Relaxed surfaces of Zr33N30Pd8 (P-1)

Miller indices refer to the conventional cell with roughly a = 5.6 Å, b = 5.6 Å, c = 33.8 Å, alpha = 86.8°, beta = 91.6°, gamma = 120.0°. A slab's termination, or an adsorbate's site, needn't be the most stable one. Unless it was free, the lattice is the bulk crystal's, which may come from another functional.

A (001) slab (30 N, 8 Pd and 33 Zr atoms), relaxed in r2SCAN:
71
Lattice="5.5863 0 0 -2.7909 4.8374 0 0 0 46.4092" pbc="T T F"
Pd 2.268 0.671 7.502
Pd 5.057 0.89 7.489
Pd 1.061 3.196 7.494
Pd 3.728 3.204 7.622
Zr 2.807 1.63 9.779
Zr -0.012 3.228 9.779
Zr -2.776 4.823 9.779
N 3.729 0.003 11.106
N 0.936 1.615 11.106
N -1.856 3.227 11.156
Zr 1.868 0.004 12.391
Zr -0.925 1.614 12.39
Zr 1.867 3.227 12.39
N 0.006 0 13.708
N 2.8 1.617 13.708
N 0.004 3.228 13.708
Zr 3.729 0.003 15.122
Zr 0.936 1.616 15.122
Zr -1.856 3.228 15.122
N 0.004 0.004 16.533
N 2.798 1.615 16.533
N 0.007 3.228 16.533
Zr 1.867 0.004 17.792
Zr -0.926 1.616 17.791
Zr 1.868 3.228 17.791
N 3.729 0.004 19.08
N 0.936 1.616 19.08
N -1.856 3.229 19.08
Zr 0.004 0.004 20.498
Zr 2.798 1.617 20.498
Zr 0.006 3.229 20.498
N 3.728 0.004 21.915
N 0.936 1.617 21.915
N -1.856 3.229 21.915
Zr 1.866 0.005 23.187
Zr -0.926 1.617 23.187
Zr 1.868 3.23 23.187
N 0.004 0.005 24.459
N 2.798 1.617 24.458
N 0.006 3.23 24.459
Zr 3.728 0.005 25.875
Zr 0.936 1.618 25.875
Zr -1.857 3.23 25.875
N 0.004 0.005 27.293
N 2.798 1.618 27.293
N 0.005 3.23 27.293
Zr 1.866 0.005 28.582
Zr -0.927 1.618 28.582
Zr 1.867 3.23 28.582
N 3.728 0.005 29.84
N 0.935 1.618 29.84
N -1.857 3.231 29.84
Zr 0.003 0.006 31.252
Zr 2.797 1.618 31.252
Zr 0.005 3.231 31.252
N 3.726 0.008 32.666
N 0.937 1.619 32.666
N -1.859 3.229 32.666
Zr 1.864 0.005 33.983
Zr -0.926 1.619 33.983
Zr 1.866 3.232 33.983
N 2.796 1.619 35.218
N 0.003 0.006 35.267
N 0.004 3.231 35.267
Zr 3.718 0.024 36.595
Zr 0.951 1.618 36.595
Zr 3.72 3.214 36.595
Pd 2.77 1.63 38.752
Pd -0.153 1.634 38.87
Pd 1.431 3.938 38.886
Pd -1.364 4.163 38.88

A (001) slab with H added as an adsorbate (1 H, 30 N, 8 Pd and 33 Zr atoms), relaxed in r2SCAN with the first 64 atoms held:
72
Lattice="-2.7909 4.8374 0 -5.5863 0 0 0 0 46.4092" pbc="T T F"
Pd -0.529 0.89 6.239
Pd -4.525 3.196 6.244
Pd -3.318 0.671 6.252
Pd -1.859 3.204 6.372
Zr -2.779 1.63 8.529
Zr -5.599 3.228 8.529
Zr -8.362 4.823 8.529
N -1.857 0.003 9.856
N -4.65 1.615 9.856
N -7.442 3.227 9.906
Zr -3.719 0.004 11.141
Zr -6.511 1.614 11.14
Zr -3.719 3.227 11.14
N -5.58 0 12.458
N -2.786 1.617 12.458
N -5.583 3.228 12.458
Zr -1.857 0.003 13.872
Zr -4.65 1.616 13.872
Zr -7.442 3.228 13.872
N -5.582 0.004 15.283
N -2.788 1.615 15.283
N -5.58 3.228 15.283
Zr -3.72 0.004 16.542
Zr -6.512 1.616 16.541
Zr -3.718 3.228 16.541
N -1.858 0.004 17.83
N -4.65 1.616 17.83
N -7.442 3.229 17.83
Zr -5.582 0.004 19.248
Zr -2.788 1.617 19.248
Zr -5.58 3.229 19.248
N -1.858 0.004 20.665
N -4.65 1.617 20.665
N -7.443 3.229 20.665
Zr -3.72 0.005 21.937
Zr -6.512 1.617 21.937
Zr -3.719 3.23 21.937
N -5.582 0.005 23.209
N -2.788 1.617 23.208
N -5.581 3.23 23.209
Zr -1.858 0.005 24.625
Zr -4.651 1.618 24.625
Zr -7.443 3.23 24.625
N -5.583 0.005 26.043
N -2.789 1.618 26.043
N -5.581 3.23 26.043
Zr -3.721 0.005 27.332
Zr -6.513 1.618 27.332
Zr -3.719 3.23 27.332
N -1.858 0.005 28.59
N -4.652 1.618 28.59
N -7.443 3.231 28.59
Zr -5.583 0.006 30.002
Zr -2.789 1.618 30.002
Zr -5.582 3.231 30.002
N -1.861 0.008 31.416
N -4.649 1.619 31.416
N -7.445 3.229 31.416
Zr -3.722 0.005 32.733
Zr -6.512 1.619 32.733
Zr -3.721 3.232 32.733
N -5.584 0.006 34.017
N -2.79 1.619 33.968
N -5.582 3.231 34.017
Zr -1.871 0.027 35.346
Zr -4.634 1.618 35.344
Zr -1.87 3.213 35.346
Pd -2.839 1.636 37.472
Pd -5.759 1.606 37.631
Pd -7.011 4.185 37.649
Pd -4.149 3.968 37.662
H -5.643 3.255 38.324

A (001) slab with H added as an adsorbate (1 H, 30 N, 8 Pd and 33 Zr atoms), relaxed in r2SCAN with the first 64 atoms held:
72
Lattice="-2.7909 4.8374 0 -5.5863 0 0 0 0 46.4092" pbc="T T F"
Pd -0.529 0.89 6.239
Pd -4.525 3.196 6.244
Pd -3.318 0.671 6.252
Pd -1.859 3.204 6.372
Zr -2.779 1.63 8.529
Zr -5.599 3.228 8.529
Zr -8.362 4.823 8.529
N -1.857 0.003 9.856
N -4.65 1.615 9.856
N -7.442 3.227 9.906
Zr -3.719 0.004 11.141
Zr -6.511 1.614 11.14
Zr -3.719 3.227 11.14
N -5.58 0 12.458
N -2.786 1.617 12.458
N -5.583 3.228 12.458
Zr -1.857 0.003 13.872
Zr -4.65 1.616 13.872
Zr -7.442 3.228 13.872
N -5.582 0.004 15.283
N -2.788 1.615 15.283
N -5.58 3.228 15.283
Zr -3.72 0.004 16.542
Zr -6.512 1.616 16.541
Zr -3.718 3.228 16.541
N -1.858 0.004 17.83
N -4.65 1.616 17.83
N -7.442 3.229 17.83
Zr -5.582 0.004 19.248
Zr -2.788 1.617 19.248
Zr -5.58 3.229 19.248
N -1.858 0.004 20.665
N -4.65 1.617 20.665
N -7.443 3.229 20.665
Zr -3.72 0.005 21.937
Zr -6.512 1.617 21.937
Zr -3.719 3.23 21.937
N -5.582 0.005 23.209
N -2.788 1.617 23.208
N -5.581 3.23 23.209
Zr -1.858 0.005 24.625
Zr -4.651 1.618 24.625
Zr -7.443 3.23 24.625
N -5.583 0.005 26.043
N -2.789 1.618 26.043
N -5.581 3.23 26.043
Zr -3.721 0.005 27.332
Zr -6.513 1.618 27.332
Zr -3.719 3.23 27.332
N -1.858 0.005 28.59
N -4.652 1.618 28.59
N -7.443 3.231 28.59
Zr -5.583 0.006 30.002
Zr -2.789 1.618 30.002
Zr -5.582 3.231 30.002
N -1.861 0.008 31.416
N -4.649 1.619 31.416
N -7.445 3.229 31.416
Zr -3.722 0.005 32.733
Zr -6.512 1.619 32.733
Zr -3.721 3.232 32.733
N -5.584 0.006 34.017
N -2.79 1.619 33.968
N -5.582 3.231 34.017
Zr -1.851 0.013 35.342
Zr -4.651 1.615 35.332
Zr -1.868 3.23 35.376
Pd -5.854 0.768 37.516
Pd -4.408 3.218 37.546
Pd -3.06 0.871 37.551
Pd -7.243 3.193 37.89
H -5.8 4.062 38.329

A (001) slab (30 N, 8 Pd and 33 Zr atoms), relaxed in r2SCAN with the first 64 atoms held:
71
Lattice="-2.7909 4.8374 0 -5.5863 0 0 0 0 46.4092" pbc="T T F"
Pd -0.529 0.89 6.239
Pd -4.525 3.196 6.244
Pd -3.318 0.671 6.252
Pd -1.859 3.204 6.372
Zr -2.779 1.63 8.529
Zr -5.599 3.228 8.529
Zr -8.362 4.823 8.529
N -1.857 0.003 9.856
N -4.65 1.615 9.856
N -7.442 3.227 9.906
Zr -3.719 0.004 11.141
Zr -6.511 1.614 11.14
Zr -3.719 3.227 11.14
N -5.58 0 12.458
N -2.786 1.617 12.458
N -5.583 3.228 12.458
Zr -1.857 0.003 13.872
Zr -4.65 1.616 13.872
Zr -7.442 3.228 13.872
N -5.582 0.004 15.283
N -2.788 1.615 15.283
N -5.58 3.228 15.283
Zr -3.72 0.004 16.542
Zr -6.512 1.616 16.541
Zr -3.718 3.228 16.541
N -1.858 0.004 17.83
N -4.65 1.616 17.83
N -7.442 3.229 17.83
Zr -5.582 0.004 19.248
Zr -2.788 1.617 19.248
Zr -5.58 3.229 19.248
N -1.858 0.004 20.665
N -4.65 1.617 20.665
N -7.443 3.229 20.665
Zr -3.72 0.005 21.937
Zr -6.512 1.617 21.937
Zr -3.719 3.23 21.937
N -5.582 0.005 23.209
N -2.788 1.617 23.208
N -5.581 3.23 23.209
Zr -1.858 0.005 24.625
Zr -4.651 1.618 24.625
Zr -7.443 3.23 24.625
N -5.583 0.005 26.043
N -2.789 1.618 26.043
N -5.581 3.23 26.043
Zr -3.721 0.005 27.332
Zr -6.513 1.618 27.332
Zr -3.719 3.23 27.332
N -1.858 0.005 28.59
N -4.652 1.618 28.59
N -7.443 3.231 28.59
Zr -5.583 0.006 30.002
Zr -2.789 1.618 30.002
Zr -5.582 3.231 30.002
N -1.861 0.008 31.416
N -4.649 1.619 31.416
N -7.445 3.229 31.416
Zr -3.722 0.005 32.733
Zr -6.512 1.619 32.733
Zr -3.721 3.232 32.733
N -5.584 0.006 34.017
N -2.79 1.619 33.968
N -5.582 3.231 34.017
Zr -1.869 0.023 35.343
Zr -4.634 1.619 35.343
Zr -1.867 3.214 35.343
Pd -2.798 1.617 37.489
Pd -5.724 1.617 37.616
Pd -4.129 3.922 37.62
Pd -6.922 4.151 37.62

A (001) slab (30 N, 8 Pd and 33 Zr atoms), relaxed in HSE06+D4 with the first 64 atoms held:
71
Lattice="-2.7909 4.8374 0 -5.5863 0 0 0 0 46.4092" pbc="T T F"
Pd -0.529 0.89 6.239
Pd -4.525 3.196 6.244
Pd -3.318 0.671 6.252
Pd -1.859 3.204 6.372
Zr -2.779 1.63 8.529
Zr -5.599 3.228 8.529
Zr -8.362 4.823 8.529
N -1.857 0.003 9.856
N -4.65 1.615 9.856
N -7.442 3.227 9.906
Zr -3.719 0.004 11.141
Zr -6.511 1.614 11.14
Zr -3.719 3.227 11.14
N -5.58 0 12.458
N -2.786 1.617 12.458
N -5.583 3.228 12.458
Zr -1.857 0.003 13.872
Zr -4.65 1.616 13.872
Zr -7.442 3.228 13.872
N -5.582 0.004 15.283
N -2.788 1.615 15.283
N -5.58 3.228 15.283
Zr -3.72 0.004 16.542
Zr -6.512 1.616 16.541
Zr -3.718 3.228 16.541
N -1.858 0.004 17.83
N -4.65 1.616 17.83
N -7.442 3.229 17.83
Zr -5.582 0.004 19.248
Zr -2.788 1.617 19.248
Zr -5.58 3.229 19.248
N -1.858 0.004 20.665
N -4.65 1.617 20.665
N -7.443 3.229 20.665
Zr -3.72 0.005 21.937
Zr -6.512 1.617 21.937
Zr -3.719 3.23 21.937
N -5.582 0.005 23.209
N -2.788 1.617 23.208
N -5.581 3.23 23.209
Zr -1.858 0.005 24.625
Zr -4.651 1.618 24.625
Zr -7.443 3.23 24.625
N -5.583 0.005 26.043
N -2.789 1.618 26.043
N -5.581 3.23 26.043
Zr -3.721 0.005 27.332
Zr -6.513 1.618 27.332
Zr -3.719 3.23 27.332
N -1.858 0.005 28.59
N -4.652 1.618 28.59
N -7.443 3.231 28.59
Zr -5.583 0.006 30.002
Zr -2.789 1.618 30.002
Zr -5.582 3.231 30.002
N -1.861 0.008 31.416
N -4.649 1.619 31.416
N -7.445 3.229 31.416
Zr -3.722 0.005 32.733
Zr -6.512 1.619 32.733
Zr -3.721 3.232 32.733
N -5.584 0.006 34.017
N -2.79 1.619 33.968
N -5.582 3.231 34.017
Zr -1.869 0.023 35.281
Zr -4.632 1.619 35.282
Zr -1.868 3.214 35.282
Pd -2.785 1.617 37.357
Pd -5.717 1.617 37.491
Pd -4.109 3.916 37.488
Pd -6.901 4.156 37.489

A (001) slab with H added as an adsorbate (1 H, 30 N, 8 Pd and 33 Zr atoms), relaxed in HSE06+D4 with the first 64 atoms held:
72
Lattice="-2.7909 4.8374 0 -5.5863 0 0 0 0 46.4092" pbc="T T F"
Pd -0.529 0.89 6.239
Pd -4.525 3.196 6.244
Pd -3.318 0.671 6.252
Pd -1.859 3.204 6.372
Zr -2.779 1.63 8.529
Zr -5.599 3.228 8.529
Zr -8.362 4.823 8.529
N -1.857 0.003 9.856
N -4.65 1.615 9.856
N -7.442 3.227 9.906
Zr -3.719 0.004 11.141
Zr -6.511 1.614 11.14
Zr -3.719 3.227 11.14
N -5.58 0 12.458
N -2.786 1.617 12.458
N -5.583 3.228 12.458
Zr -1.857 0.003 13.872
Zr -4.65 1.616 13.872
Zr -7.442 3.228 13.872
N -5.582 0.004 15.283
N -2.788 1.615 15.283
N -5.58 3.228 15.283
Zr -3.72 0.004 16.542
Zr -6.512 1.616 16.541
Zr -3.718 3.228 16.541
N -1.858 0.004 17.83
N -4.65 1.616 17.83
N -7.442 3.229 17.83
Zr -5.582 0.004 19.248
Zr -2.788 1.617 19.248
Zr -5.58 3.229 19.248
N -1.858 0.004 20.665
N -4.65 1.617 20.665
N -7.443 3.229 20.665
Zr -3.72 0.005 21.937
Zr -6.512 1.617 21.937
Zr -3.719 3.23 21.937
N -5.582 0.005 23.209
N -2.788 1.617 23.208
N -5.581 3.23 23.209
Zr -1.858 0.005 24.625
Zr -4.651 1.618 24.625
Zr -7.443 3.23 24.625
N -5.583 0.005 26.043
N -2.789 1.618 26.043
N -5.581 3.23 26.043
Zr -3.721 0.005 27.332
Zr -6.513 1.618 27.332
Zr -3.719 3.23 27.332
N -1.858 0.005 28.59
N -4.652 1.618 28.59
N -7.443 3.231 28.59
Zr -5.583 0.006 30.002
Zr -2.789 1.618 30.002
Zr -5.582 3.231 30.002
N -1.861 0.008 31.416
N -4.649 1.619 31.416
N -7.445 3.229 31.416
Zr -3.722 0.005 32.733
Zr -6.512 1.619 32.733
Zr -3.721 3.232 32.733
N -5.584 0.006 34.017
N -2.79 1.619 33.968
N -5.582 3.231 34.017
Zr -1.869 0.025 35.298
Zr -4.627 1.618 35.299
Zr -1.869 3.212 35.299
Pd -2.758 1.61 37.411
Pd -5.667 1.574 37.586
Pd -4.06 3.944 37.568
Pd -6.909 4.145 37.574
H -5.541 3.224 38.201
